Relaxed structures: WCo4Rh4

In WCo4Rh4, every Rh atom was replaced by Pd, Ir or Au. Each began in the structure of WCo4Rh4, and the atoms and the lattice relaxed within its symmetry.

WCo4Pd4 (Cm), spin-polarized, relaxed in r2SCAN:
{"group": "Cm", "cell": {"a": 11.318, "b": 3.724, "c": 7.978, "beta": 134.68}, "sites": [["Co", "2a", 0.3372, 0, 0.6832], ["Co", "2a", 0.3405, 0, 0.3287], ["Co", "2a", 0.3444, 0, 0.0093], ["Co", "2a", 0.4885, 0.5, 0.3168], ["Pd", "2a", 0.1646, 0.5, 0.3332], ["Pd", "2a", 0.1687, 0.5, 0.0049], ["Pd", "2a", 0.1691, 0.5, 0.667], ["Pd", "2a", 0.4932, 0.5, 0.6596], ["W", "2a", 0.4937, 0.5, 0.9974]]}

WCo4Ir4 (Cm), spin-polarized, relaxed in r2SCAN (doubtful):
{"group": "Cm", "cell": {"a": 11.284, "b": 3.691, "c": 7.92, "beta": 134.53}, "sites": [["Co", "2a", 0.0033, 0, 0.6646], ["Co", "2a", 0.165, 0.5, 0.6682], ["Co", "2a", 0.1726, 0.5, 0.3434], ["Co", "2a", 0.3259, 0, 0.9944], ["Ir", "2a", 0.0027, 0, 0.3276], ["Ir", "2a", 0.1638, 0.5, 0.9944], ["Ir", "2a", 0.3302, 0, 0.6702], ["Ir", "2a", 0.3366, 0, 0.3394], ["W", "2a", 0.4998, 0.5, 0.9978]]}

WCo4Au4 (Cm), spin-polarized, relaxed in r2SCAN (doubtful):
{"group": "Cm", "cell": {"a": 12.282, "b": 3.454, "c": 8.639, "beta": 133.96}, "sites": [["Au", "2a", 0.1665, 0.5, 0.6616], ["Au", "2a", 0.1668, 0.5, 0.3392], ["Au", "2a", 0.1729, 0.5, 0.0076], ["Au", "2a", 0.4791, 0.5, 0.645], ["Co", "2a", 0.3483, 0, 0.7068], ["Co", "2a", 0.3495, 0, 0.3253], ["Co", "2a", 0.3519, 0, 0.0179], ["Co", "2a", 0.4764, 0.5, 0.3024], ["W", "2a", 0.4885, 0.5, 0.9942]]}

WCo4Au4 (Cm), held on the lattice of WCo4Rh4, spin-polarized, relaxed in PBEsol:
{"group": "Cm", "cell": {"a": 11.072, "b": 3.632, "c": 7.806, "beta": 134.81}, "sites": [["Au", "2a", 0.1652, 0.5, 0.6726], ["Au", "2a", 0.1695, 0.5, 0.0039], ["Au", "2a", 0.334, 0, 0.6557], ["Au", "2a", 0.4939, 0.5, 0.3324], ["Co", "2a", 0.163, 0.5, 0.3162], ["Co", "2a", 0.3248, 0, 0.3304], ["Co", "2a", 0.3489, 0, 0.0076], ["Co", "2a", 0.4901, 0.5, 0.6587], ["W", "2a", 0.0106, 0, 0.0225]]}

WCo4Au4 (Cm), held on the lattice of WCo4Rh4, spin-polarized, relaxed in r2SCAN (doubtful):
{"group": "Cm", "cell": {"a": 11.242, "b": 3.672, "c": 7.915, "beta": 134.66}, "sites": [["Au", "2a", 0.005, 0, 0.3413], ["Au", "2a", 0.1649, 0.5, 0.9894], ["Au", "2a", 0.3301, 0, 0.6653], ["Au", "2a", 0.3344, 0, 0.342], ["Co", "2a", 0.0132, 0, 0.6755], ["Co", "2a", 0.1516, 0.5, 0.3136], ["Co", "2a", 0.1737, 0.5, 0.6822], ["Co", "2a", 0.3359, 0, 0.9894], ["W", "2a", 0.4911, 0.5, 0.0012]]}
